Relaxed structures: amorphous Sb40Te45S15

A learned potential made each cell by melting and quenching, and DFT then relaxed it at 0 K.

A cell of the glass, with its volume free (15 S, 40 Sb and 45 Te atoms), relaxed in r2SCAN+rVV10:
100
Lattice="14.9497 0 0 0 14.9497 0 0 0 14.9497" pbc="T T T"
S 8.018 13.685 0.024
Sb 8.663 1.21 0.229
Te 10.144 4.245 0.562
S 9.31 10.389 0.639
Sb 11.846 13.404 0.603
S 2.946 1.502 0.944
Sb 14.057 10.242 0.894
Te 5.509 10.999 1.242
Sb 9.203 8.008 1.276
Te 6.742 5.557 1.37
Sb 4.713 13.716 1.428
S 14.152 3.174 1.64
Te 2.241 5.872 1.591
Sb 4.632 3.401 1.771
Sb 4.593 7.537 1.854
Te 10.783 0.485 2.303
Te 6.9 1.621 2.481
Sb 8.019 11.426 2.479
Te 11.711 7.66 2.827
Te 12.74 11.91 2.764
Te 2.238 13.128 2.799
Sb 14.277 1.032 2.915
Sb 0.767 8.006 2.97
Sb 2.243 1.007 3.205
S 2.813 9.259 3.244
Sb 10.254 3.499 3.379
Te 7.789 8.903 3.731
Sb 12.879 4.839 3.953
Te 4.231 6.671 4.682
Te 8.597 5.534 4.776
Sb 8.19 14.705 4.771
S 0.711 6.487 4.943
Te 5.091 4.055 5.009
Te 5.441 11.431 5.105
Sb 10.584 7.586 5.426
Te 14.481 10.094 5.435
Sb 2.505 11.184 5.433
Te 13.99 2.545 5.454
Sb 1.953 3.519 5.452
Te 5.796 0.535 6.018
Te 10.012 1.632 6.019
S 12.22 5.865 6.163
Te 12.11 13.47 6.278
Sb 5.68 8.415 6.621
Sb 0.784 14.613 6.551
S 2.526 1.471 6.789
Te 8.613 12.619 6.86
Sb 8.285 3.746 7.023
Sb 0.346 7.806 6.957
S 2.305 12.847 7.341
Sb 5.809 12.987 7.411
Te 3.02 9.141 7.577
Te 2.063 5.104 7.835
S 12.217 9.28 7.918
Sb 13.383 11.445 8.093
Te 6.062 6.05 8.252
Sb 10.528 14.43 8.392
Te 14.463 3.933 8.687
Sb 10.57 4.663 8.668
S 9.275 7.879 8.769
Te 5.659 2.313 9.071
Te 11.958 2.27 9.248
Te 14.801 14.83 9.207
Te 6.82 10.078 9.394
Sb 1.567 2.115 9.508
Te 4.264 0.141 10.086
Sb 11.042 9.022 10.133
Te 11.453 12.355 10.168
Sb 7.46 7.389 10.393
Te 0.543 10.245 10.366
Te 12.742 6.704 10.528
Te 4.615 11.116 10.723
Te 4.447 4.12 10.902
Te 8.947 4.503 11.017
Sb 8.296 1.661 11.132
S 7.628 13.555 11.402
Te 1.445 5.988 11.65
Sb 3.318 8.401 11.746
Sb 14.456 12.255 12.107
Te 1.188 1.768 12.384
Sb 14.545 8.181 12.426
Te 10.738 0.678 12.571
Sb 4.059 1.769 12.587
S 13.274 3.454 12.847
Sb 6.251 12.06 12.903
Sb 11.386 5.807 13.039
Sb 9.487 13.104 13.012
S 6.948 1.969 13.114
Te 9.635 8.047 13.081
Sb 6.233 4.959 13.416
Te 12.546 10.532 13.403
Te 5.436 7.766 13.51
Te 3.97 13.587 13.586
Sb 0.437 4.362 13.861
S 4.093 4.039 14.241
Te 2.093 9.301 14.169
Sb 1.079 12.008 14.586
Te 13.555 6.632 14.822
Te 14.235 14.677 14.821
Sb 12.389 2.324 14.925

A cell of the glass, with its volume free (15 S, 40 Sb and 45 Te atoms), relaxed in r2SCAN+rVV10:
100
Lattice="14.9321 0 0 0 14.9321 0 0 0 14.9321" pbc="T T T"
Te 8.854 7.459 0.196
Te 8.202 12.021 0.17
Sb 6.508 9.268 0.352
Te 4.649 6.918 0.484
Te 8.9 2.64 0.565
Te 0.488 6.978 0.599
Sb 7.059 5.133 0.81
Sb 11.752 0.207 0.891
Sb 0.725 1.598 1.062
Sb 3.514 13.338 1.078
Sb 12.082 4.015 1.201
Te 10.856 10.246 1.568
Sb 4.464 3 1.782
Te 0.76 11.292 1.903
Te 14.796 4.676 2.029
Sb 13.173 8.859 2.422
Sb 7.343 14.597 2.51
Sb 2.466 9.065 2.619
Te 13.978 14.396 2.572
S 6.503 9.445 2.806
Sb 9.232 8.14 2.987
Te 2.741 1.047 3.117
Te 11.614 6.505 3.246
S 3.46 4.974 3.272
Sb 5.022 7.365 3.327
Te 5.592 12.661 3.689
Te 7.413 5.733 3.778
Sb 9.14 3.123 3.89
Te 10.969 0.77 4.218
S 1.213 7.651 4.211
Te 12.547 10.962 4.214
Te 6.608 1.836 4.317
Sb 1.551 12.313 4.515
S 3.245 10.444 4.606
S 9.134 11.891 5.025
Te 14.089 3.276 5.164
Sb 8.627 14.297 5.304
Sb 2.888 3.859 5.396
Sb 0.286 0.698 5.5
Sb 4.591 14.227 5.914
S 9.374 8.781 5.986
S 9.913 3.885 6.119
Te 14.637 10.959 6.132
Sb 2.152 8.614 6.315
Te 4.913 7.92 6.481
Sb 11.749 2.246 6.619
Te 13.187 7.45 6.674
Te 5.383 3.92 6.77
Sb 10.507 10.854 6.805
S 3.158 12.492 6.997
Sb 6.762 11.143 7.11
S 6.535 13.658 7.346
Te 13.441 14.29 7.28
Te 1.649 5.659 7.355
Sb 10.439 7.021 7.364
Te 2.282 1.288 7.558
Te 9.968 14.883 8.086
S 8.725 11.138 8.549
Sb 4.294 5.825 8.555
Sb 1.742 13.693 8.948
Te 7.528 5.873 9.087
Sb 8.766 3.277 9.324
Te 12.15 4.622 9.433
Sb 13.414 7.248 9.469
Te 5.247 10.552 9.472
Sb 0.85 3.05 9.592
Te 10.954 8.58 9.737
Te 0.961 10.349 9.822
Sb 12.313 0.222 9.875
Te 6.458 1.66 9.894
Sb 8.047 14.239 10.094
Te 12.306 12.341 10.157
Te 3.449 3.41 10.499
Te 3.961 13.733 10.765
Te 0.334 0.678 11.194
Sb 7.235 10.289 11.412
S 9.323 3.624 11.714
Te 2.789 6.921 11.66
Sb 2.913 9.744 11.848
Sb 7.955 6.401 11.898
Sb 12.37 3.497 12.089
Te 9.858 0.029 12.194
S 6.204 8.19 12.231
Sb 14.525 11.317 12.175
Te 0.177 4.186 12.338
Sb 3.083 0.923 12.566
Sb 10.628 12.003 12.594
Sb 0.141 7.072 12.67
Te 12.443 9.542 12.783
Sb 7.639 2.173 12.937
Te 5.959 4.626 12.885
Sb 6.204 12.508 13.176
S 1.15 9.741 13.587
Te 11.751 5.643 13.857
Te 1.361 14.176 14.242
S 4.362 11.468 14.47
Te 12.557 12.785 14.5
Te 2.696 3.495 14.621
S 13 1.994 14.664
Te 5.341 0.394 14.93

A cell of the glass, with its volume free (15 S, 40 Sb and 45 Te atoms), relaxed in r2SCAN+rVV10:
100
Lattice="14.9784 0 0 0 14.9784 0 0 0 14.9784" pbc="T T T"
Sb 8.427 9.538 0.242
Te 14.412 11.588 0.169
Te 0.052 0.995 0.26
S 13.887 4.614 0.333
Sb 3.572 7.281 0.287
Sb 5.5 3.461 0.643
Te 10.456 11.646 0.609
Sb 12.959 14.026 0.639
S 11.46 1.677 0.856
Sb 9.518 3.125 1.409
Te 4.35 0.921 1.553
Te 0.671 8.195 1.576
Te 2.95 4.725 1.938
S 2.802 11.376 2.095
Sb 12.118 8.743 2.324
S 8.126 14.701 2.418
Te 9.329 8.249 2.587
Sb 7.817 12.225 2.707
Te 5.189 8.282 2.852
Sb 13.29 2.392 3.132
Te 6.831 4.034 3.09
Sb 1.05 12.895 3.111
Sb 0.323 5.956 3.267
Sb 2.318 1.72 3.665
Te 13.286 14.6 3.683
Sb 2.603 8.987 3.773
Sb 6.224 0.51 3.875
Te 12.295 11.159 3.908
Te 5.299 12.748 3.866
Sb 4.491 5.377 4.25
Te 12.723 6.927 4.379
Te 10.876 2.568 4.703
Sb 14.931 10.666 4.713
Sb 10.233 14.729 4.744
S 14.976 3.067 4.933
S 8.913 11.913 4.931
S 1.901 6.843 5.013
Te 2.497 14.248 5.146
Sb 9.629 5.841 5.346
Te 3.836 2.867 5.715
Te 9.517 8.551 6.318
Sb 6.48 9.143 6.41
Te 7.974 0.458 6.479
Sb 7.015 12.114 6.524
Te 3.613 10.08 6.586
S 11.741 14.252 6.743
Te 7.341 5.146 7.022
Sb 13.655 2.859 7.061
Te 14.857 11.928 7.212
Sb 11.891 11.691 7.346
Te 11.292 5.283 7.581
Te 0.423 0.727 8.048
Sb 1.978 8.207 7.955
S 0.125 4.571 8.113
Sb 9.27 3.313 8.215
Te 13.6 8.009 8.634
Te 8.988 11.841 8.622
Sb 10.006 14.533 8.659
Sb 9.079 7.39 8.878
Te 4.069 0.102 9.003
Sb 1.883 3.054 9.009
Te 3.638 6.075 8.991
Te 6.734 9.026 9.237
Sb 3.18 12.414 9.474
Te 11.337 9.306 9.617
Te 11.946 2.148 9.769
Te 12.247 12.92 9.952
S 2.102 9.473 10.082
Sb 14.818 10.517 10.345
S 8.711 4.062 10.493
Sb 13.952 0.252 10.665
S 5.294 12.174 10.753
Sb 14.719 6.729 10.986
Te 8.167 0.258 11.099
Te 0.519 3.184 11.54
Sb 4.127 7.411 11.471
Te 1.173 12.843 11.503
Sb 4.926 0.254 11.731
Te 4.993 3.115 11.695
Te 12.253 5.607 11.735
Sb 9.906 2.372 11.912
Te 6.718 6.396 12.025
S 8.9 11.789 12.167
Te 14.396 8.945 12.756
Sb 5.763 10.816 12.798
Sb 11.168 11.034 12.857
Te 11.864 14.439 12.866
S 2.771 0.344 12.973
S 2.809 6.071 13.056
Te 10.001 8.41 13.168
Sb 2.707 2.781 13.301
Te 3.119 10 13.537
Sb 8.766 13.791 13.61
Sb 13.015 2.659 14.089
Te 7.809 2.108 14.362
Sb 12.412 6.481 14.421
Te 9.884 5.157 14.454
Te 6.029 13 14.52
Te 6.438 6.722 14.748
Sb 2.173 12.339 14.87

A cell of the glass, with its volume free (15 S, 40 Sb and 45 Te atoms), relaxed in r2SCAN+rVV10:
100
Lattice="15.0301 0 0 0 15.0301 0 0 0 15.0301" pbc="T T T"
Sb 13.386 2.471 0.047
Te 4.915 14.317 0.184
Te 1.424 8.656 0.573
Sb 4.336 7.462 0.741
S 12.517 7.667 0.748
Te 3.294 4.824 1.036
Te 7.517 2.863 1.071
S 5.686 10.308 1.067
S 10.53 13.423 1.053
Te 0.464 0.969 1.364
Te 13.575 11.17 1.408
S 11.506 1.814 1.559
Sb 7.383 0.129 1.747
Te 7.014 6.845 1.662
Te 9.433 9.707 1.785
Te 14.377 5.058 1.972
S 10.086 5.491 2.168
Sb 12.706 13.793 2.175
Sb 11.171 7.505 2.832
Sb 1.227 3.308 3.209
Sb 6.342 9.403 3.228
Sb 2.973 13.413 3.284
S 5.949 0.708 3.638
Sb 11.432 3.029 3.756
Te 3.81 8.048 3.788
Sb 6.926 2.961 3.906
Te 9.888 0.52 4.038
Te 9.347 12.146 4.116
S 4.746 4.004 4.31
Sb 0.191 7.189 4.524
Te 5.271 12.249 4.528
S 2.81 0.434 4.628
Te 14.031 2.044 4.719
Te 12.946 10.146 4.79
Sb 11.936 12.864 4.91
Te 1.19 11.975 4.963
S 1.415 5.172 5.13
Sb 5.278 6.208 5.478
Te 12.69 6.171 5.459
S 9.5 8.41 5.603
Sb 3.426 10.417 6.053
Te 8.607 0.324 6.541
Sb 8.14 12.476 6.636
Sb 1.509 14.799 6.659
Te 8.195 4.985 6.916
Sb 11.483 9.03 6.902
Te 11.339 2.342 7.049
Te 1.223 8.274 7.04
Te 6.205 9.001 7.006
Sb 13.6 4.013 7.158
Sb 2.893 5.938 7.327
Te 2.872 2.238 7.512
Sb 8.553 7.673 7.78
Sb 4.012 13.955 7.91
Te 10.454 11.556 8.035
S 3.522 11.523 8.315
Te 14.491 12.259 8.551
Sb 9.723 3.686 9.077
Te 14.22 1.202 9.309
Te 11.961 5.564 9.268
Te 6.902 1.742 9.426
Sb 5.689 4.382 9.388
Te 4.169 7.361 9.557
Sb 13.762 9.746 9.627
Te 6.989 12.93 9.698
Te 0.743 5.019 9.753
Sb 5.82 10.255 9.945
Sb 1.699 2.276 10.098
Te 10.641 14.576 10.338
S 7.643 5.505 10.492
Te 3.448 14.581 10.65
Sb 13.424 13.77 10.838
S 7.929 9.32 10.862
Sb 9.195 11.5 10.958
Sb 2.129 11.872 11.029
Te 1.008 9.008 11.22
Sb 13.309 4.052 11.347
S 4.38 3.859 11.437
Sb 2.922 5.868 11.629
Te 12.24 10.811 11.738
Te 7.21 1.289 12.118
Te 10.5 3.311 12.407
Sb 5.884 13.585 12.439
Te 4.342 10.85 12.507
Te 13.412 6.54 12.733
Sb 10.298 0.545 12.963
Sb 7.469 5.298 12.967
Te 5.433 7.349 13.017
Te 9.618 7.168 13.132
S 0.753 3.324 13.284
Te 0.863 12.523 13.51
Te 13.075 0.006 13.674
Sb 14.712 9.96 13.66
Te 8.167 12.118 13.712
Sb 1.789 1.22 13.863
Sb 0.939 5.903 14.7
Sb 7.536 9.073 14.712
Sb 11.449 5.66 14.751
Te 4.265 2.033 14.987
Sb 11.051 11.291 15.028

A cell of the glass, with its volume free (15 S, 40 Sb and 45 Te atoms), relaxed in r2SCAN+rVV10:
100
Lattice="14.9649 0 0 0 14.9649 0 0 0 14.9649" pbc="T T T"
Te 4.864 5.418 0.032
Sb 0.265 9.223 0.124
Sb 12.69 12.436 0.514
Te 14.921 1.702 0.612
Te 3.385 14.148 0.808
Sb 10.742 2.14 0.919
S 13.924 7.242 0.861
Sb 3.48 2.034 1.043
S 5.991 1.967 1.276
S 9.925 7.717 1.358
Te 3.047 8.314 1.457
Sb 6.258 11.323 1.669
Te 3.324 11.047 1.778
Sb 7.178 6.003 1.934
Sb 0.705 14.267 1.945
Te 9.498 11.78 1.961
S 12.71 14.334 2.494
Te 12.015 3.969 2.664
Te 1.7 5.123 2.673
Te 14.053 10.328 2.741
Te 9.056 1.284 3.067
Sb 0.071 2.894 3.189
Te 6.29 8.457 3.224
Sb 9.186 8.913 3.484
Te 5.738 13.63 3.599
Te 2.666 1.478 3.688
Te 5.777 4.294 3.738
Sb 12.373 12.534 4.153
Sb 8.461 13.215 4.265
Sb 0.577 7.171 4.407
Sb 11.455 1.646 4.611
Te 9.223 6.153 4.579
Sb 1.18 11.452 4.684
S 4.004 10.114 5.374
Te 11.788 9.5 5.544
S 7.964 11.004 5.532
S 14.38 13.082 5.457
Sb 6.528 6.22 5.633
Te 13.394 5.714 5.654
Te 2.919 6.417 5.788
Te 2.562 13.779 6.238
Sb 4.95 12.256 6.389
Te 10.858 14.127 6.369
Te 14.457 1.684 6.451
Sb 4.885 2.306 6.51
Te 10.068 3.316 6.531
Te 0.408 9.508 6.736
Sb 9.798 11.023 7.184
Sb 11.342 7.33 7.276
Sb 3.137 8.815 7.269
Te 6.239 0.143 7.775
Te 6.649 4.125 7.753
Sb 13.042 3.71 7.906
Sb 13.337 14.487 7.968
S 8.991 8.793 8.172
Te 2.695 2.663 8.351
Sb 1.097 11.904 8.806
Sb 9.454 1.784 8.871
S 12.735 8.321 9.038
Sb 3.659 14.622 9.125
Te 3.949 11.632 9.237
Te 7.845 12.374 9.307
Sb 6.568 6.814 9.487
Te 0.06 5.052 9.61
S 10.97 5.368 9.635
Te 11.94 11.804 9.757
Te 12.136 1.417 9.882
Te 3.86 6.449 10.244
Te 0.706 14.423 10.286
Sb 4.308 3.643 10.514
Sb 8.797 9.756 10.474
S 0.399 10.437 10.682
S 6.488 8.954 10.771
Sb 9.957 13.543 10.875
Sb 12.546 6.755 10.98
Sb 9.81 3.653 11.149
Sb 14.788 2.963 11.488
Te 7.34 5.068 11.616
Sb 13.921 12.138 11.784
Te 4.907 14.821 11.831
Te 8.278 0.934 12.386
Te 9.956 7.46 12.411
Te 2.426 3.284 12.677
Te 1.193 7.344 12.752
Sb 6.051 11.836 12.758
S 9.224 12.141 12.838
Te 3.236 11.156 12.858
Sb 2.475 13.902 12.952
Te 12.977 4.263 13.297
Te 12.843 10.051 13.513
Te 11.983 14.448 13.5
Sb 3.965 7.761 13.648
Sb 6.577 2.826 13.992
Te 6.725 9.407 14.373
Sb 9.235 14.053 14.436
Sb 9.739 9.394 14.55
Sb 0.29 5.469 14.716
S 6.344 13.171 14.82
Te 8.975 4.142 14.861
S 0.09 12.887 14.898
